Relaxed crystal structures

HfAlCN (P3m1), relaxed in r2SCAN:
{"group": "P3m1", "cell": {"a": 3.257, "c": 5.223}, "sites": [["Hf", "1a", 0, 0, 0], ["N", "1b", "1/3", "2/3", 0.1985], ["Al", "1b", "1/3", "2/3", 0.5537], ["C", "1c", "2/3", "1/3", 0.7201]]}

LuHfCN (R3m), relaxed in r2SCAN:
{"group": "R3m", "cell": {"a": 3.31, "c": 16.332}, "sites": [["Hf", "3a", 0, 0, 0], ["Lu", "3a", 0, 0, 0.5009], ["C", "3a", 0, 0, 0.2577], ["N", "3a", 0, 0, 0.748]]}

HfMo2N4 (Pnnm), relaxed in r2SCAN:
{"group": "Pnnm", "cell": {"a": 10.7, "b": 4.96, "c": 2.969}, "sites": [["Hf", "2a", 0, 0, 0], ["Mo", "4g", 0.2439, 0.3476, 0], ["N", "4g", 0.1382, 0.688, 0], ["N", "4g", 0.375, 0.6731, 0]]}

HfWRe2N6 (Amm2), relaxed in r2SCAN:
{"group": "Amm2", "cell": {"a": 5.513, "b": 8.456, "c": 4.899}, "sites": [["Hf", "2a", 0, 0, 0], ["W", "2b", 0.5, 0, 0.3359], ["Re", "4e", 0.5, 0.1688, 0.8297], ["N", "4c", 0.2711, 0, 0.6748], ["N", "8f", 0.2716, 0.1631, 0.1595]]}

HfWRe2N6 (C2221), relaxed in r2SCAN:
{"group": "C222_1", "cell": {"a": 4.898, "b": 8.5, "c": 10.871}, "sites": [["Hf", "4b", 0, 0.3344, 0.25], ["W", "4a", 0.3321, 0, 0], ["Re", "8c", 0.8353, 0.1655, -0.0001], ["N", "8c", 0.6665, -0.0015, 0.116], ["N", "8c", 0.6705, 0.3316, 0.1159], ["N", "8c", 0.1661, 0.1696, 0.1161]]}

HfW2N4 (Pmc21), relaxed in r2SCAN:
{"group": "Pmc2_1", "cell": {"a": 5.485, "b": 5.741, "c": 5.018}, "sites": [["Hf", "2a", 0, 0.1643, 0.25], ["W", "2b", 0.5, 0.8703, 0.0837], ["W", "2b", 0.5, 0.3749, 0.0741], ["N", "4c", 0.259, 0.8863, 0.4185], ["N", "4c", 0.2722, 0.3769, 0.4068]]}

HfW2N4 (Pbcm), relaxed in r2SCAN:
{"group": "Pbcm", "cell": {"a": 5.772, "b": 5.023, "c": 10.854}, "sites": [["Hf", "4c", 0.1756, 0.25, 0], ["W", "4d", 0.8723, 0.0937, 0.25], ["W", "4d", 0.3756, 0.0839, 0.25], ["N", "8e", 0.8831, 0.4258, 0.1285], ["N", "8e", 0.3774, 0.4202, 0.1348]]}

HfWRe2N6 (Cmcm), relaxed in r2SCAN:
{"group": "Cmcm", "cell": {"a": 8.479, "b": 4.916, "c": 10.868}, "sites": [["Hf", "4a", 0, 0, 0], ["W", "4c", 0, 0.3363, 0.25], ["Re", "8g", 0.1689, 0.8296, 0.25], ["N", "8f", 0, 0.6712, 0.134], ["N", "16h", 0.165, 0.1616, 0.1341]]}
